Relaxed point defects in Cd4ZnTe5 (R3m)

Each is one defect in a periodic cell, named by the atoms that it adds and removes. Nearby atoms may have rearranged, and its site needn't be the most stable one. Unless it was free, the lattice is the bulk crystal's, which may come from another functional.

P in place of one Te atom (Cd28PTe34Zn7, charge +1), relaxed in HSE06:
70
Lattice="-9.0854 -7.8682 0 2.2714 -11.8023 0 0 -2.6227 18.6466" pbc="T T T"
Cd -2.269 -11.822 0.041
Cd -9.075 -7.87 0.002
Cd -4.53 -7.893 0.02
Cd -0.047 -7.905 0.017
Cd -2.285 -3.931 0.004
Cd -6.814 -11.75 0.051
Te -0.002 -5.257 0.944
Te -6.817 -17.046 0.965
Te -4.554 -13.133 0.967
Te 0.024 -13.118 0.998
Te -2.279 -9.213 1.043
Te -4.537 -5.265 0.992
Te -6.812 -9.154 1.053
Cd -0.034 -5.218 3.748
Cd -6.824 -16.999 3.778
Cd -4.543 -13.092 3.777
Cd -0.004 -13.064 3.803
Cd -4.594 -5.229 3.803
Cd -2.234 -9.157 3.861
Cd -6.766 -9.138 3.873
Te -6.831 -14.373 4.745
Te -4.581 -18.319 4.848
Te -2.253 -14.386 4.755
Te -4.516 -10.483 4.816
Te 0.041 -10.465 4.848
Te -2.306 -6.51 4.773
Te 0.008 -2.597 4.799
Zn -0.006 -3.285 7.29
Zn -6.783 -14.358 7.381
Zn -2.214 -14.155 7.373
Zn -4.53 -10.375 7.442
Zn -2.416 -6.462 7.41
Zn -4.496 -18.036 7.465
Zn -0.032 -10.15 7.466
Te -4.427 -15.466 8.102
Te -0.078 -7.595 8.112
Te -2.226 -11.619 8.223
Te -4.615 -7.781 8.21
Te -2.356 -3.887 8.237
Te -6.753 -11.799 8.252
Te -6.801 -18.74 8.707
P -6.799 -17.402 10.861
Cd -4.691 -15.958 10.869
Cd 0.137 -8.146 10.875
Cd -2.325 -11.924 11.035
Cd -4.481 -7.916 11.03
Cd -6.852 -11.954 11.088
Cd -2.224 -4.127 11.065
Cd -6.797 -19.758 11.667
Te -2.337 -17.1 11.988
Te -4.572 -13.342 11.983
Te -2.214 -9.282 11.984
Te 0.024 -5.518 12.007
Te -0.049 -13.288 12.065
Te -6.715 -9.33 12.071
Cd -2.273 -17.05 14.785
Cd -4.492 -13.164 14.777
Cd -2.3 -9.175 14.782
Cd -0.053 -5.322 14.807
Cd -0.008 -13.24 14.866
Cd -6.777 -9.323 14.872
Cd -6.828 -17.08 15.524
Te -4.487 -18.465 15.81
Te -0.081 -10.589 15.826
Te -2.31 -6.595 15.831
Te 0.014 -2.713 15.833
Te -2.289 -14.485 15.874
Te -6.804 -14.376 15.861
Te -4.485 -10.574 15.851
Cd -4.521 -18.384 18.644

P in place of one Te atom (Cd28PTe34Zn7, atomic moments summing to 0.6 μB), relaxed in HSE06:
70
Lattice="-9.0854 -7.8682 0 2.2714 -11.8023 0 0 -2.6227 18.6466" pbc="T T T"
Te -6.81 -17.058 0.992
Te -4.535 -13.122 0.995
Te 0 -13.125 0.997
Te -6.815 -9.205 0.983
Te -2.257 -9.175 0.983
Te -4.554 -5.253 0.982
Te 0.001 -5.252 1.004
Cd -6.818 -17.049 3.809
Cd -4.546 -13.117 3.812
Cd -0.008 -13.116 3.815
Cd -6.815 -9.187 3.799
Cd -2.271 -9.174 3.802
Cd -4.545 -5.248 3.8
Cd 0 -5.244 3.82
Te -4.542 -18.367 4.79
Te -6.814 -14.431 4.813
Te -2.276 -14.437 4.813
Te -4.538 -10.494 4.801
Te -0.003 -10.494 4.805
Te -2.269 -6.559 4.812
Te 0 -2.618 4.812
Zn -4.554 -18.345 7.44
Zn -6.827 -14.446 7.466
Zn -2.29 -14.426 7.466
Zn -4.543 -10.484 7.454
Zn -0.001 -10.472 7.456
Zn -2.267 -6.562 7.467
Zn 0.004 -2.608 7.464
Te -6.811 -19.652 8.236
Te -6.81 -11.807 8.221
Te -2.272 -11.812 8.227
Te -4.544 -7.867 8.222
Te -2.266 -3.93 8.217
Te -4.551 -15.753 8.255
Te -0.002 -7.878 8.269
Cd -6.843 -11.805 11.047
Cd -4.523 -7.861 11.049
Cd -2.246 -3.92 11.035
Cd -6.775 -19.406 11.065
Cd -4.752 -15.95 11.097
Cd -2.297 -11.873 11.055
Cd 0.19 -8.058 11.122
P -6.843 -17.029 12.03
Te -2.289 -17.012 12.019
Te -4.596 -13.211 12.012
Te 0.071 -13.059 12.017
Te -2.26 -9.216 12.017
Te -6.843 -9.142 12.017
Te -0.014 -5.321 12.017
Cd -6.819 -17.045 14.53
Cd -2.283 -17.073 14.84
Cd -4.569 -13.139 14.831
Cd -0.002 -13.097 14.839
Cd -6.81 -9.158 14.84
Cd -2.255 -9.213 14.835
Cd 0.014 -5.263 14.836
Te -4.598 -18.329 15.798
Te -6.818 -14.5 15.81
Te -2.268 -14.435 15.82
Te -4.546 -10.512 15.82
Te 0.061 -10.469 15.804
Te -2.27 -6.58 15.825
Te 0.004 -2.635 15.822
Cd -4.555 -18.355 18.615
Cd -6.815 -14.451 18.626
Cd -2.269 -14.422 18.64
Cd -4.547 -10.501 18.641
Cd 0.016 -10.483 18.621
Cd -2.276 -6.566 18.641
Cd -0.003 -2.63 18.64
